Relaxed structures from a DFT study of these cases:
- the reaction Hf* + Cl* + HNMe2(g) → Hf(NMe2)* + HCl(g) at a top Hf atom (originally bonded to 4 O and 3 Cl) on chlorinated monoclinic HfO2(-111), with 9.2 Cl per nm²
- the reaction Hf(NMe2)* + 3 Cl* → Hf vacancy + HfCl3(NMe2)(g) at a top Hf atom (originally bonded to 4 O and 3 Cl) on chlorinated monoclinic HfO2(-111), with 9.2 Cl per nm²
- the reaction Hf* + 4 Cl* → Hf vacancy + HfCl4(g) at a top Hf atom (originally bonded to 4 O and 3 Cl) on chlorinated monoclinic HfO2(-111), with 9.2 Cl per nm²
- the reaction Hf* + 4 Cl* + HNMe2(g) → Hf vacancy + HfCl3(NMe2)(g) + HCl(g) at a top Hf atom (originally bonded to 4 O and 3 Cl) on chlorinated monoclinic HfO2(-111), with 9.2 Cl per nm²
- a top Hf atom (originally bonded to 4 O and 3 Cl) carrying 1 NMe2 (the surface has 1 Cl fewer) on chlorinated monoclinic HfO2(-111), with 9.2 Cl per nm²

They can include metastable forms and reference structures, such as a clean host or a free molecule. Learned potentials proposed many of the starting structures, and made any amorphous part.

A slab (C2Cl23H6Hf36NO60), relaxed in r2SCAN+rVV10 with the first 42 atoms held:
128
Lattice="11.8704 0 0 -4.9449 11.0328 0 0 0 30" pbc="T T F"
Cl 4.511 2.11 6
Cl -1.092 5.788 6.001
Cl 5.171 9.465 6
Cl -0.351 2.509 6.469
Cl 5.913 6.187 6.468
Cl 0.31 9.863 6.469
Cl 7.944 3.608 6.684
Cl 2.34 7.286 6.684
Cl -3.265 10.963 6.684
Cl 7.888 0.628 6.99
Cl 2.283 4.305 6.99
Cl -3.322 7.982 6.99
O 10.39 0.469 8.192
Hf 9.594 2.335 8.177
O 4.785 4.146 8.191
Hf 3.989 6.012 8.177
O -0.821 7.824 8.192
Hf -1.616 9.69 8.177
Hf 3.752 2.41 8.281
Hf -1.853 6.087 8.281
Hf 4.413 9.765 8.281
O 4.139 0.48 8.472
O -1.466 4.158 8.473
O 4.799 7.835 8.473
Hf 6.124 0.074 8.667
Hf 0.519 3.752 8.666
Hf 6.784 7.429 8.666
O 1.78 2.051 8.759
O 8.045 5.729 8.76
O 2.44 9.406 8.759
Hf 0.452 0.42 8.874
Hf 6.717 4.098 8.874
Hf 1.112 7.775 8.874
O 5.896 2.092 9.122
O 0.29 5.77 9.121
O 6.556 9.447 9.121
O -0.585 2.196 9.509
O 5.681 5.873 9.509
O 0.076 9.551 9.509
O 8.383 2.891 9.671
O 2.777 6.569 9.671
O -2.828 10.246 9.671
O 3.77 2.918 10.378
O -1.848 6.609 10.38
O 4.425 10.272 10.39
O 6.63 0.192 10.747
O 1.014 3.858 10.735
O 7.28 7.552 10.759
O 0.226 0.287 10.985
O 6.493 3.967 10.995
O 0.891 7.651 10.982
Hf 5.451 2.034 11.291
Hf -0.184 5.713 11.26
Hf 6.105 9.386 11.285
O 4.191 0.415 11.437
O -1.416 4.087 11.452
O 4.862 7.76 11.468
Hf -0.273 2.317 11.619
Hf 0.384 9.674 11.613
Hf 8.524 3.48 11.668
Hf 5.994 5.997 11.68
Hf 2.939 7.165 11.663
Hf -2.679 10.837 11.659
O 9.676 1.689 11.827
O -1.539 9.054 11.829
O 4.059 5.367 11.868
Hf 8.437 0.066 11.976
Hf 2.837 3.718 11.952
Hf -2.781 7.42 11.981
O 1.752 1.819 12.284
O 8.041 5.503 12.268
O 2.42 9.176 12.277
O 1.62 5.581 12.449
O 7.24 1.907 12.521
O -3.968 9.273 12.514
O 4.505 2.846 12.886
O -1.09 6.533 12.877
O 5.143 10.17 12.895
O -0.115 2.916 13.645
O 0.526 10.271 13.627
O 6.108 6.458 13.717
O 8.827 3.577 13.757
O 3.214 7.244 13.774
O -2.355 10.964 13.75
O 2.392 3.682 14.099
O -3.226 7.361 14.136
O 3.03 11.027 14.139
Hf 1.54 1.681 14.404
Hf 7.799 5.354 14.401
Hf 2.051 5.697 14.431
Hf 2.207 9.048 14.371
O 0.199 0.072 14.497
O 0.859 7.422 14.539
Hf 7.722 2.019 14.576
O 6.44 3.726 14.554
Hf -3.479 9.392 14.557
O 9.717 1.6 14.797
O -1.499 8.99 14.821
Hf 4.46 3.418 15.036
Hf -1.124 7.052 14.999
Hf 5.132 10.689 14.997
O 3.453 1.666 15.144
Hf -1.36 3.426 15.146
O -2.11 5.292 15.11
Hf -0.697 10.821 15.131
O 3.902 5.35 15.157
O 4.037 8.962 15.211
Hf 4.894 7.098 15.423
Cl 5.992 1.424 16.255
Cl 0.467 5.165 16.268
Cl 6.688 8.869 16.254
Cl 0.334 2.182 16.607
Cl 6.886 5.855 16.606
H 2.481 7.191 16.552
Cl 0.982 9.507 16.586
Cl 8.632 3.19 16.836
Cl -2.596 10.63 16.82
Cl -1.746 7.337 17.317
Cl 4.484 11.016 17.312
Cl 4.003 3.586 17.424
N 4.424 7.14 17.391
C 2.995 7.083 17.531
H 2.659 6.126 17.949
H 2.601 7.913 18.129
H 6.122 7.286 18.619
C 5.05 7.12 18.695
H 4.885 6.161 19.203
H 4.631 7.917 19.322

A slab (C2Cl23H6Hf36NO60), relaxed in r2SCAN+rVV10 with the first 42 atoms held:
128
Lattice="11.8704 0 0 -4.9449 11.0328 0 0 0 30" pbc="T T F"
Cl 4.511 2.11 6
Cl -1.092 5.788 6.001
Cl 5.171 9.465 6
Cl -0.351 2.509 6.469
Cl 5.913 6.187 6.468
Cl 0.31 9.863 6.469
Cl 7.944 3.608 6.684
Cl 2.34 7.286 6.684
Cl -3.265 10.963 6.684
Cl 7.888 0.628 6.99
Cl 2.283 4.305 6.99
Cl -3.322 7.982 6.99
O 10.39 0.469 8.192
Hf 9.594 2.335 8.177
O 4.785 4.146 8.191
Hf 3.989 6.012 8.177
O -0.821 7.824 8.192
Hf -1.616 9.69 8.177
Hf 3.752 2.41 8.281
Hf -1.853 6.087 8.281
Hf 4.413 9.765 8.281
O 4.139 0.48 8.472
O -1.466 4.158 8.473
O 4.799 7.835 8.473
Hf 6.124 0.074 8.667
Hf 0.519 3.752 8.666
Hf 6.784 7.429 8.666
O 1.78 2.051 8.759
O 8.045 5.729 8.76
O 2.44 9.406 8.759
Hf 0.452 0.42 8.874
Hf 6.717 4.098 8.874
Hf 1.112 7.775 8.874
O 5.896 2.092 9.122
O 0.29 5.77 9.121
O 6.556 9.447 9.121
O -0.585 2.196 9.509
O 5.681 5.873 9.509
O 0.076 9.551 9.509
O 8.383 2.891 9.671
O 2.777 6.569 9.671
O -2.828 10.246 9.671
O 3.764 2.917 10.376
O -1.846 6.601 10.385
O 4.422 10.273 10.39
O 6.63 0.187 10.748
O 1.015 3.866 10.74
O 7.278 7.546 10.754
O 0.227 0.286 10.988
O 6.498 3.971 10.99
O 0.893 7.647 10.982
Hf 5.448 2.039 11.283
Hf -0.178 5.714 11.273
Hf 6.104 9.38 11.282
O 4.195 0.417 11.458
O -1.413 4.088 11.451
O 4.86 7.76 11.474
Hf -0.272 2.316 11.617
Hf 0.387 9.667 11.609
Hf 8.525 3.488 11.668
Hf 5.993 5.996 11.687
Hf 2.937 7.156 11.666
Hf -2.679 10.828 11.661
O 9.675 1.692 11.826
O -1.538 9.047 11.816
O 4.052 5.374 11.854
Hf 8.437 0.065 11.976
Hf 2.83 3.731 11.953
Hf -2.784 7.412 11.984
O 1.762 1.817 12.285
O 8.036 5.505 12.283
O 2.429 9.164 12.287
O 7.238 1.911 12.517
O 1.628 5.591 12.482
O -3.982 9.252 12.513
O 4.531 2.904 12.862
O -1.095 6.534 12.884
O 5.144 10.17 12.893
O -0.099 2.927 13.633
O 0.54 10.241 13.623
O 6.083 6.428 13.716
O -2.391 10.906 13.732
O 8.819 3.601 13.753
O 3.259 7.245 13.808
O 2.405 3.689 14.102
O -3.246 7.346 14.142
O 3.031 11.031 14.142
Hf 1.555 1.666 14.394
Hf 7.782 5.365 14.425
Hf 2.213 9.039 14.38
O 0.195 0.074 14.492
Hf 2.094 5.7 14.487
O 0.879 7.418 14.51
Hf 7.721 2.029 14.564
O 6.446 3.722 14.569
Hf -3.499 9.367 14.56
O 9.718 1.627 14.751
O -1.515 8.968 14.804
O 3.531 1.606 14.919
Hf 4.467 3.387 14.993
Hf -1.103 7.046 15.004
Hf 5.149 10.726 14.983
Hf -1.352 3.437 15.124
O -2.096 5.298 15.114
Hf -0.692 10.782 15.102
O 3.945 5.313 15.226
O 4.044 9.012 15.259
Hf 4.832 7.141 15.435
Cl 6.01 1.39 16.252
Cl 0.513 5.266 16.338
Cl 6.66 8.854 16.275
Cl 0.355 2.258 16.572
Cl 0.943 9.448 16.581
Cl 6.772 5.866 16.65
Cl 8.613 3.232 16.804
Cl -2.624 10.7 16.767
Cl 9.678 0.201 17.311
Cl 3.633 3.143 17.289
N 3.972 7.2 17.309
Cl -1.844 7.364 17.292
H 3.361 9.221 17.477
H 4.514 5.22 17.836
C 3.52 8.347 18.086
C 4.073 6.104 18.265
H 2.592 8.098 18.615
H 3.085 5.836 18.657
H 4.269 8.604 18.845
H 4.692 6.42 19.115

A slab (C2Cl23H6Hf36NO60), relaxed in r2SCAN+rVV10 with the first 42 atoms held:
128
Lattice="11.8704 0 0 -4.9449 11.0328 0 0 0 30" pbc="T T F"
Cl 4.511 2.11 6
Cl -1.092 5.788 6.001
Cl 5.171 9.465 6
Cl -0.351 2.509 6.469
Cl 5.913 6.187 6.468
Cl 0.31 9.863 6.469
Cl 7.944 3.608 6.684
Cl 2.34 7.286 6.684
Cl -3.265 10.963 6.684
Cl 7.888 0.628 6.99
Cl 2.283 4.305 6.99
Cl -3.322 7.982 6.99
O 10.39 0.469 8.192
Hf 9.594 2.335 8.177
O 4.785 4.146 8.191
Hf 3.989 6.012 8.177
O -0.821 7.824 8.192
Hf -1.616 9.69 8.177
Hf 3.752 2.41 8.281
Hf -1.853 6.087 8.281
Hf 4.413 9.765 8.281
O 4.139 0.48 8.472
O -1.466 4.158 8.473
O 4.799 7.835 8.473
Hf 6.124 0.074 8.667
Hf 0.519 3.752 8.666
Hf 6.784 7.429 8.666
O 1.78 2.051 8.759
O 8.045 5.729 8.76
O 2.44 9.406 8.759
Hf 0.452 0.42 8.874
Hf 6.717 4.098 8.874
Hf 1.112 7.775 8.874
O 5.896 2.092 9.122
O 0.29 5.77 9.121
O 6.556 9.447 9.121
O -0.585 2.196 9.509
O 5.681 5.873 9.509
O 0.076 9.551 9.509
O 8.383 2.891 9.671
O 2.777 6.569 9.671
O -2.828 10.246 9.671
O 3.761 2.91 10.382
O -1.845 6.594 10.399
O 4.417 10.286 10.383
O 1.016 3.864 10.746
O 7.287 7.542 10.74
O 6.623 0.197 10.75
O 0.229 0.288 10.985
O 6.498 3.97 10.981
O 0.887 7.642 10.987
Hf 5.444 2.033 11.272
Hf -0.163 5.708 11.29
Hf 6.093 9.387 11.276
O 4.855 7.767 11.443
O 4.194 0.41 11.464
O -1.413 4.088 11.46
Hf -0.275 2.309 11.625
Hf 5.998 5.996 11.626
Hf 0.385 9.661 11.619
Hf 8.522 3.498 11.681
Hf 2.928 7.156 11.67
Hf -2.68 10.825 11.666
O 9.665 1.706 11.832
O 4.068 5.369 11.827
O -1.539 9.033 11.837
Hf 8.426 0.075 11.976
Hf 2.817 3.747 11.961
Hf -2.789 7.394 11.994
O 1.763 1.808 12.303
O 8.006 5.509 12.31
O 2.424 9.175 12.283
O 7.232 1.929 12.533
O 1.634 5.588 12.511
O -3.984 9.242 12.505
O 4.534 2.893 12.862
O -1.106 6.5 12.908
O 5.147 10.213 12.871
O -0.109 2.907 13.637
O 6.133 6.6 13.645
O 0.527 10.21 13.637
O 3.258 7.242 13.744
O -2.378 10.885 13.737
O 8.823 3.629 13.781
O 7.957 0.003 14.138
O 2.403 3.678 14.088
O -3.246 7.363 14.176
O 0.199 0.07 14.446
Hf 1.548 1.667 14.417
Hf 2.245 9.013 14.397
Hf 7.769 5.39 14.503
O 0.894 7.403 14.535
Hf -3.499 9.385 14.542
Hf 7.717 2.03 14.587
O 6.464 3.761 14.574
Hf 2.174 5.694 14.566
O 9.693 1.638 14.758
O 3.527 1.566 14.926
Hf 4.479 3.338 14.926
O 4.153 5.295 14.887
O -1.523 8.952 14.897
Hf -1.062 7.034 15.012
Hf 5.145 10.741 14.961
Hf -1.37 3.462 15.104
O 4.165 8.966 15.081
Hf -0.67 10.757 15.134
O -2.174 5.346 15.241
Hf 4.995 7.108 15.21
Cl 0.421 5.023 16.175
Cl 5.918 1.559 16.31
Cl 6.604 8.964 16.28
N 6.643 6.028 16.392
Cl 0.147 2.064 16.59
Cl 1.113 9.63 16.571
H 8.402 7.216 16.729
Cl 8.607 3.223 16.823
Cl 3 6.941 16.837
Cl -2.626 10.695 16.796
H 4.972 4.782 16.928
Cl 3.197 3.392 17.094
Cl 4.294 11.031 17.232
C 5.918 5.13 17.318
C 7.715 6.57 17.259
Cl -1.102 7.422 17.422
H 6.524 4.275 17.616
H 8.305 5.753 17.676
H 7.302 7.148 18.091
H 5.651 5.68 18.228

A slab (C2Cl23H6Hf36NO60), relaxed in r2SCAN+rVV10 with the first 42 atoms held:
128
Lattice="11.8704 0 0 -4.9449 11.0328 0 0 0 30" pbc="T T F"
Cl 4.511 2.11 6
Cl -1.092 5.788 6.001
Cl 5.171 9.465 6
Cl -0.351 2.509 6.469
Cl 5.913 6.187 6.468
Cl 0.31 9.863 6.469
Cl 7.944 3.608 6.684
Cl 2.34 7.286 6.684
Cl -3.265 10.963 6.684
Cl 7.888 0.628 6.99
Cl 2.283 4.305 6.99
Cl -3.322 7.982 6.99
O 10.39 0.469 8.192
Hf 9.594 2.335 8.177
O 4.785 4.146 8.191
Hf 3.989 6.012 8.177
O -0.821 7.824 8.192
Hf -1.616 9.69 8.177
Hf 3.752 2.41 8.281
Hf -1.853 6.087 8.281
Hf 4.413 9.765 8.281
O 4.139 0.48 8.472
O -1.466 4.158 8.473
O 4.799 7.835 8.473
Hf 6.124 0.074 8.667
Hf 0.519 3.752 8.666
Hf 6.784 7.429 8.666
O 1.78 2.051 8.759
O 8.045 5.729 8.76
O 2.44 9.406 8.759
Hf 0.452 0.42 8.874
Hf 6.717 4.098 8.874
Hf 1.112 7.775 8.874
O 5.896 2.092 9.122
O 0.29 5.77 9.121
O 6.556 9.447 9.121
O -0.585 2.196 9.509
O 5.681 5.873 9.509
O 0.076 9.551 9.509
O 8.383 2.891 9.671
O 2.777 6.569 9.671
O -2.828 10.246 9.671
O 3.755 2.927 10.388
O -1.868 6.6 10.382
O 4.446 10.272 10.405
O 6.629 0.197 10.739
O 1.015 3.852 10.745
O 7.271 7.542 10.753
O 0.251 0.301 11.008
O 6.493 3.963 10.965
O 0.874 7.643 10.996
Hf 5.445 2.02 11.253
Hf -0.184 5.702 11.28
Hf 6.109 9.373 11.295
O 4.192 0.412 11.454
O -1.413 4.072 11.47
Hf 5.956 5.966 11.547
O 4.86 7.755 11.475
Hf -0.255 2.316 11.643
Hf 0.387 9.662 11.625
Hf 8.534 3.446 11.672
Hf 2.898 7.17 11.726
Hf -2.678 10.842 11.692
O 9.687 1.672 11.834
O 4.045 5.375 11.785
O -1.555 9.053 11.824
Hf 8.408 0.069 11.97
Hf 2.824 3.767 12
Hf -2.777 7.438 11.983
O 7.948 5.501 12.317
O 2.43 9.202 12.259
O 1.78 1.861 12.377
O 7.26 1.931 12.493
O 1.571 5.577 12.484
O -3.976 9.275 12.542
O 4.527 2.848 12.834
O -1.174 6.487 12.881
O 5.16 10.139 12.94
O 0.481 10.155 13.607
O -0.146 2.768 13.682
O 8.938 3.585 13.769
O 3.052 7.273 13.775
O -2.372 10.965 13.784
Cl 5.658 6.438 14.072
O -3.261 7.319 14.133
O 3.068 11.013 14.084
O 2.727 3.975 14.205
Hf 7.875 5.304 14.372
Hf 2.167 9.037 14.406
Hf 1.445 1.627 14.484
O 6.556 3.785 14.53
Hf 7.653 1.984 14.632
Hf 1.843 5.794 14.586
O 0.752 7.568 14.635
Hf -3.453 9.349 14.639
O 0.192 0.039 14.652
Hf 4.611 3.164 14.894
O -1.514 8.951 14.945
Hf 5.097 10.645 14.939
O 9.716 1.542 15.029
O 0.035 5.1 15.019
Hf -1.155 6.945 15.039
O 5.749 1.421 15.09
Hf -0.677 10.911 15.113
Hf -1.35 3.538 15.18
O 3.287 1.706 15.333
O 9.474 5.3 15.515
O 3.794 9.165 15.669
Cl 6.646 8.508 16.11
Cl 1 9.889 16.625
Cl 0.437 2.56 16.675
Cl -2.67 10.58 16.85
Cl 8.323 3.019 16.878
Cl 2.612 6.568 16.904
Cl 4.719 4.13 17.055
Cl -0.997 7.135 17.428
Cl 5.121 10.872 17.627
Hf 4.052 8.607 17.661
H 7.538 0.231 18.771
Cl 5.506 7.222 18.869
N 2.819 9.194 19.085
H 1.167 10.451 19.441
C 2.262 10.483 19.453
H 2.802 7.176 19.753
H 1.256 8.023 19.88
C 2.341 8.139 19.981
H 2.583 10.75 20.466
H 2.583 8.384 21.021

A slab (C2Cl23H6Hf36NO60), relaxed in r2SCAN+rVV10 with the first 42 atoms held:
128
Lattice="11.8704 0 0 -4.9449 11.0328 0 0 0 30" pbc="T T F"
Cl 4.511 2.11 6
Cl -1.092 5.788 6.001
Cl 5.171 9.465 6
Cl -0.351 2.509 6.469
Cl 5.913 6.187 6.468
Cl 0.31 9.863 6.469
Cl 7.944 3.608 6.684
Cl 2.34 7.286 6.684
Cl -3.265 10.963 6.684
Cl 7.888 0.628 6.99
Cl 2.283 4.305 6.99
Cl -3.322 7.982 6.99
O 10.39 0.469 8.192
Hf 9.594 2.335 8.177
O 4.785 4.146 8.191
Hf 3.989 6.012 8.177
O -0.821 7.824 8.192
Hf -1.616 9.69 8.177
Hf 3.752 2.41 8.281
Hf -1.853 6.087 8.281
Hf 4.413 9.765 8.281
O 4.139 0.48 8.472
O -1.466 4.158 8.473
O 4.799 7.835 8.473
Hf 6.124 0.074 8.667
Hf 0.519 3.752 8.666
Hf 6.784 7.429 8.666
O 1.78 2.051 8.759
O 8.045 5.729 8.76
O 2.44 9.406 8.759
Hf 0.452 0.42 8.874
Hf 6.717 4.098 8.874
Hf 1.112 7.775 8.874
O 5.896 2.092 9.122
O 0.29 5.77 9.121
O 6.556 9.447 9.121
O -0.585 2.196 9.509
O 5.681 5.873 9.509
O 0.076 9.551 9.509
O 8.383 2.891 9.671
O 2.777 6.569 9.671
O -2.828 10.246 9.671
O 3.755 2.927 10.388
O -1.868 6.6 10.382
O 4.446 10.272 10.405
O 6.629 0.197 10.739
O 1.015 3.852 10.745
O 7.271 7.542 10.753
O 0.251 0.301 11.008
O 6.493 3.963 10.966
O 0.874 7.643 10.996
Hf 5.445 2.02 11.253
Hf -0.184 5.702 11.28
Hf 6.11 9.373 11.295
O 4.192 0.412 11.454
O -1.413 4.072 11.471
Hf 5.956 5.966 11.547
O 4.86 7.755 11.475
Hf -0.255 2.316 11.643
Hf 0.388 9.662 11.625
Hf 8.534 3.447 11.672
Hf 2.898 7.17 11.726
Hf -2.678 10.842 11.692
O 9.687 1.672 11.834
O 4.045 5.375 11.785
O -1.555 9.053 11.824
Hf 8.408 0.069 11.97
Hf 2.824 3.766 12
Hf -2.778 7.438 11.983
O 7.948 5.501 12.317
O 2.43 9.202 12.258
O 1.78 1.861 12.377
O 7.26 1.931 12.493
O 1.571 5.577 12.484
O -3.975 9.274 12.542
O 4.527 2.847 12.834
O -1.174 6.487 12.881
O 5.16 10.139 12.94
O 0.481 10.155 13.607
O -0.146 2.768 13.682
O 8.938 3.585 13.769
O 3.052 7.273 13.775
O -2.372 10.965 13.784
Cl 5.658 6.439 14.072
O -3.26 7.318 14.133
O 3.068 11.013 14.084
O 2.727 3.975 14.205
Hf 7.875 5.304 14.372
Hf 2.167 9.037 14.406
Hf 1.445 1.627 14.484
O 6.556 3.785 14.529
Hf 7.653 1.984 14.632
Hf 1.843 5.794 14.586
O 0.752 7.568 14.636
Hf -3.453 9.349 14.639
O 0.192 0.039 14.652
Hf 4.611 3.164 14.894
O -1.514 8.95 14.945
Hf 5.097 10.645 14.939
O 9.716 1.542 15.029
O 0.035 5.1 15.019
Hf -1.155 6.945 15.039
O 5.749 1.42 15.09
Hf -0.677 10.911 15.113
Hf -1.35 3.538 15.18
O 3.287 1.706 15.333
O 9.474 5.3 15.515
O 3.794 9.165 15.669
Cl 6.646 8.509 16.11
Cl 1 9.889 16.625
Cl 0.437 2.56 16.675
Cl -2.67 10.58 16.85
Cl 8.322 3.02 16.877
Cl 2.611 6.567 16.904
Cl 4.719 4.13 17.055
Cl -0.997 7.135 17.428
Cl 5.119 10.872 17.628
Hf 4.051 8.606 17.661
H 7.537 0.23 18.776
Cl 5.507 7.222 18.868
N 2.819 9.192 19.087
H 1.164 10.447 19.44
C 2.26 10.48 19.455
H 2.806 7.174 19.753
H 1.258 8.017 19.879
C 2.342 8.135 19.981
H 2.577 10.745 20.471
H 2.583 8.38 21.021

A slab (C2Cl23H6Hf36NO60), relaxed in r2SCAN+rVV10 with the first 42 atoms held:
128
Lattice="11.8704 0 0 -4.9449 11.0328 0 0 0 30" pbc="T T F"
Cl 4.511 2.11 6
Cl -1.092 5.788 6.001
Cl 5.171 9.465 6
Cl -0.351 2.509 6.469
Cl 5.913 6.187 6.468
Cl 0.31 9.863 6.469
Cl 7.944 3.608 6.684
Cl 2.34 7.286 6.684
Cl -3.265 10.963 6.684
Cl 7.888 0.628 6.99
Cl 2.283 4.305 6.99
Cl -3.322 7.982 6.99
O 10.39 0.469 8.192
Hf 9.594 2.335 8.177
O 4.785 4.146 8.191
Hf 3.989 6.012 8.177
O -0.821 7.824 8.192
Hf -1.616 9.69 8.177
Hf 3.752 2.41 8.281
Hf -1.853 6.087 8.281
Hf 4.413 9.765 8.281
O 4.139 0.48 8.472
O -1.466 4.158 8.473
O 4.799 7.835 8.473
Hf 6.124 0.074 8.667
Hf 0.519 3.752 8.666
Hf 6.784 7.429 8.666
O 1.78 2.051 8.759
O 8.045 5.729 8.76
O 2.44 9.406 8.759
Hf 0.452 0.42 8.874
Hf 6.717 4.098 8.874
Hf 1.112 7.775 8.874
O 5.896 2.092 9.122
O 0.29 5.77 9.121
O 6.556 9.447 9.121
O -0.585 2.196 9.509
O 5.681 5.873 9.509
O 0.076 9.551 9.509
O 8.383 2.891 9.671
O 2.777 6.569 9.671
O -2.828 10.246 9.671
O 3.758 2.923 10.37
O -1.861 6.61 10.387
O 4.443 10.276 10.415
O 6.636 0.193 10.742
O 1.005 3.867 10.739
O 7.273 7.55 10.759
O 0.233 0.288 10.998
O 6.49 3.964 10.965
O 0.882 7.647 11.001
Hf 5.453 2.009 11.226
Hf -0.179 5.712 11.294
Hf 6.101 9.372 11.304
O 4.842 7.753 11.442
O 4.2 0.412 11.454
O -1.418 4.074 11.459
Hf 5.96 5.973 11.544
Hf -0.274 2.307 11.631
Hf 0.393 9.662 11.64
Hf 8.53 3.455 11.67
Hf -2.683 10.844 11.684
O 9.675 1.673 11.844
O 4.053 5.364 11.829
Hf 2.895 7.161 11.756
O -1.544 9.057 11.831
Hf 8.409 0.066 11.989
Hf 2.77 3.784 11.951
Hf -2.774 7.448 11.988
O 1.761 1.848 12.311
O 7.964 5.501 12.306
O 2.443 9.189 12.291
O 7.24 1.944 12.498
O 1.579 5.593 12.515
O -3.959 9.293 12.545
O 4.506 2.849 12.801
O -1.172 6.478 12.887
O 5.161 10.139 12.955
O 0.512 10.168 13.618
O -0.156 2.802 13.651
O 8.913 3.587 13.769
O 3.089 7.248 13.827
O -2.343 11.022 13.781
Cl 5.78 6.625 13.987
O 8.028 0.008 14.104
O 2.544 3.803 14.079
O -3.219 7.342 14.141
Hf 1.496 1.705 14.439
Hf 7.893 5.336 14.363
Hf 2.187 9.031 14.43
O 0.219 0.094 14.632
Hf 7.665 2.012 14.635
O 6.519 3.862 14.583
O 0.793 7.542 14.627
Hf -3.431 9.387 14.644
Hf 4.585 3.153 14.749
Hf 1.942 5.754 14.689
O -1.476 8.981 14.901
O 9.725 1.58 15.05
Hf -1.122 6.964 15.03
Hf 5.13 10.675 14.963
O 5.745 1.469 15.068
O 0.098 5.122 15.09
Hf -0.669 10.93 15.116
Hf -1.314 3.551 15.158
O 3.308 1.737 15.398
O -2.358 5.295 15.478
O 3.797 9.202 15.701
Cl 6.674 8.602 16.128
Cl 4.033 4.938 16.309
Cl 0.449 2.56 16.661
Cl 1.009 9.99 16.655
Cl 8.245 3.041 16.891
Cl -2.619 10.57 16.858
Cl 2.126 7.012 17.188
Cl -1.249 7.236 17.413
Cl 5.093 10.958 17.618
Hf 3.834 8.77 17.747
H 7.539 0.54 18.739
Cl 5.302 7.307 18.836
N 2.778 9.538 19.237
H 1.151 10.854 19.48
C 2.248 10.863 19.489
H 2.752 7.591 20.079
H 1.231 8.48 20.207
C 2.322 8.581 20.243
H 7.52 0.184 20.474
H 2.618 8.91 21.246
